Relaxed structures: Im-3m Nb(100) on I4/mmm Ca4P2O(001)

2 cells of Nb(100) on 1 of Ca4P2O(001), with [011] along [010]; the film is strained by −3.8% and −3.8% in the plane and +4.3% along its normal. The learned potential PET-MAD placed the film on the substrate, for up to three pairs of terminations. DFT then relaxed up to 6 Å on each side of the interface, with the rest of the substrate held and the rest of the film rigid, and the same atoms of each slab alone.

The interface (Ca12Nb14O3P6), relaxed in r2SCAN+rVV10:
35
Lattice="4.4829 0 0 0 4.4829 0 0 0 46.08" pbc="T T F"
Ca 0.003 0.005 7.024
P 2.236 2.239 7.472
Ca 4.48 2.241 9.537
Ca 2.239 4.482 9.534
O 4.482 4.481 9.493
P 2.241 2.241 11.593
Ca 0 0 12.153
Ca 2.241 2.241 14.456
P 0 0 15.015
Ca 2.241 0 17.056
Ca 0 2.241 17.056
O 2.241 2.241 17.056
P 0 0 19.097
Ca 2.241 2.241 19.657
Ca 0 0 21.96
P 2.241 2.241 22.52
O 0.003 0.001 24.443
Ca 2.245 0 24.527
Ca 0.003 2.242 24.521
P 2.24 2.248 26.923
Ca 0.019 4.482 26.878
Nb 2.321 0.062 28.942
Nb 4.351 2.215 28.951
Nb 0.037 0.004 30.59
Nb 2.259 2.253 30.728
Nb 2.303 0.009 32.322
Nb 0.045 2.243 32.321
Nb 0.073 0.001 34.052
Nb 2.315 2.243 34.052
Nb 2.314 0.001 35.766
Nb 0.073 2.242 35.766
Nb 0.073 0 37.462
Nb 2.314 2.242 37.462
Nb 0.071 2.24 39.072
Nb 2.312 4.481 39.072

The strained slab of Im-3m Nb(100) alone (Nb14), relaxed in r2SCAN+rVV10:
14
Lattice="4.4829 0 0 0 4.4829 0 0 0 23.04" pbc="T T F"
Nb 2.32 0.01 6.447
Nb 0.079 2.251 6.447
Nb 0.08 0.012 8.092
Nb 2.321 2.253 8.092
Nb 2.322 0.013 9.768
Nb 0.08 2.255 9.768
Nb 0.081 0.014 11.52
Nb 2.322 2.256 11.52
Nb 2.322 0.013 13.234
Nb 0.081 2.255 13.234
Nb 0.081 0.013 14.93
Nb 2.322 2.255 14.93
Nb 2.32 0.011 16.54
Nb 0.079 2.252 16.54
